Relaxed structures from a DFT study of interstitial O in amorphous In-Ga-Zn oxide (In:Ga:Zn = 3:1:1)

They can include metastable forms and reference structures, such as a clean host or a free molecule. Learned potentials proposed many of the starting structures, and made any amorphous part.

A periodic cell (Ga14In42O99Zn14, charge -2), relaxed in HSE06:
169
Lattice="13.0071 0 0 0 13.0071 0 0 0 13.0071" pbc="T T T"
O 0.252 6.26 0.044
O 3.195 5.666 0.113
O 2.433 8.351 0.25
O 8.224 8.306 0.29
O 3.883 11.587 0.287
O 6.489 10.453 0.385
O 10.374 5.706 0.539
Ga 5.052 5.99 0.575
Ga 11.653 7.049 0.623
Zn 11.506 10.274 0.589
Zn 8.441 10.302 0.693
O 8.923 0.629 0.78
Ga 8.086 2.208 0.848
O 6.964 5.45 0.75
Ga 1.851 6.734 0.779
In 1.876 10.355 0.761
In 3.322 3.42 0.909
In 12.634 2.376 0.99
O 1.246 3.686 1.089
Ga 3.348 0.271 1.242
O 1.589 12.612 1.167
O 5.484 7.673 1.269
O 6.342 2.237 1.511
Ga 5.179 11.015 1.472
O 11.962 8.625 1.577
In 7.52 7.263 1.969
O 11.594 11.73 2.046
O 4.552 4.765 2.057
O 8.679 3.362 2.238
Zn 10.052 13.002 2.167
O 11.77 3.624 2.383
In 6.617 4.18 2.373
O 8.889 11.217 2.386
O 4.843 12.663 2.369
O 3.461 1.922 2.536
In 10.135 4.987 2.479
O 1.813 6.526 2.579
O 1.303 10.163 2.713
O 11.951 6.308 2.78
In 0.467 4.882 2.873
O 4.476 10.108 2.876
O 0.297 1.519 3.043
O 9.209 6.765 3.024
In 0.471 12.145 3.039
In 5.545 1.424 3.288
Ga 12.194 8.044 3.319
O 6.583 5.991 3.465
O 7.494 8.963 3.509
Zn 10.574 10.88 3.513
In 3.504 5.782 3.563
O 10.308 1.115 3.746
Ga 2.044 1.723 3.742
O 2.118 4.098 3.899
O 2.258 12.858 3.876
In 7.619 11.307 4.021
O 7.288 0.435 4.116
In 5.522 8.755 4.143
Zn 2.182 9.052 4.082
In 8.643 2.362 4.236
In 11.825 2.579 4.238
O 10.929 9.131 4.193
O 6.594 3.151 4.266
In 3.961 11.738 4.339
O 3.712 7.777 4.379
O 10.001 4.046 4.485
In 9.155 8.086 4.602
O 12.209 11.739 4.73
O 0.354 8.247 4.773
O 12.621 4.482 5.075
O 5.869 10.71 5.087
O 4.775 0.659 5.155
O 9.331 11.494 5.16
In 6.387 5.201 5.313
O 4.333 5.252 5.353
O 2.785 10.412 5.371
Zn 10.741 12.976 5.444
O 1.871 2.022 5.57
Ga 10.931 5.112 5.694
In 12.431 9.979 5.731
O 10.451 6.875 5.777
O 6.153 7.437 5.876
In 1.8 4.268 5.971
O 11.849 1.635 6.08
In 6.856 0.817 6.211
O 8.729 1.721 6.223
O 1.947 6.386 6.331
In 3.964 7.013 6.5
O 8.595 8.976 6.473
Zn 0.566 0.994 6.72
In 3.666 1.519 6.709
Ga 0.606 7.477 6.788
O 7.032 4.375 7.007
Zn 5.6 10.717 7.045
O 3.505 3.583 7.232
O 0.739 9.246 7.18
O 11.004 9.985 7.248
In 9.104 11.128 7.237
Ga 7.259 7.921 7.255
O 10.462 4.462 7.363
In 2.459 10.473 7.411
O 7.087 12.11 7.404
O 0.673 12.265 7.517
O 10.491 12.755 7.502
In 10.359 1.903 7.645
In 10.307 7.953 7.641
O 4.151 11.957 7.575
O 5.579 1.659 7.686
O 3.718 8.748 7.663
O 0.864 4.272 7.813
O 12.274 6.92 7.985
O 8.468 6.816 8.074
O 2.121 1.46 8.165
In 5.367 4.026 8.241
O 4.982 6.194 8.242
Zn 11.977 11.621 8.202
O 6.339 9.198 8.261
In 8.462 4.791 8.528
In 12.073 4.556 8.647
O 11.97 2.446 8.984
O 9.165 2.896 9
In 2.191 3.34 9.025
In 5.552 12.948 8.968
In 4.675 7.926 9.329
O 8.83 10.758 9.282
O 2.018 10.88 9.414
In 1.816 12.899 9.393
O 10.34 8.379 9.702
Ga 7.219 10.076 9.706
O 6.862 4.087 9.779
O 4.126 3.42 9.857
O 12.069 10.988 9.998
O 5.936 11.281 10.164
O 3.809 0.15 10.33
O 3.047 6.993 10.341
In 12.161 7.49 10.268
In 8.212 1.986 10.508
O 11.903 5.451 10.487
Zn 10.326 10.346 10.473
O 6.395 1.103 10.568
O 0.823 8.536 10.634
Ga 0.633 10.373 10.73
O 9.906 0.786 10.793
O 7.406 8.623 10.783
O 0.605 0.573 10.894
In 11.806 1.655 10.881
O 1.806 4.171 10.875
O 8.907 5.63 10.947
In 3.687 5.173 11.093
O 4.516 9.076 11.111
In 4.125 11.23 11.202
In 4.683 1.97 11.325
In 9.16 7.645 11.443
Ga 2.588 8.438 11.403
In 7.041 4.837 11.706
O 5.542 6.405 11.724
O 2.332 10.343 11.707
Zn 0.301 4.678 11.892
Zn 10.423 4.734 11.864
O 11.117 7.955 12.092
O 11.846 3.352 12.173
O 8.22 3.112 12.265
O 4.917 3.83 12.372
In 6.125 8.536 12.441
O 9.929 10.83 12.443
Zn 9.981 12.785 12.402
O 0.071 10.772 12.585
Zn 0.385 12.702 12.61
O 3.455 1.546 12.927
O 11.82 0.769 13.004
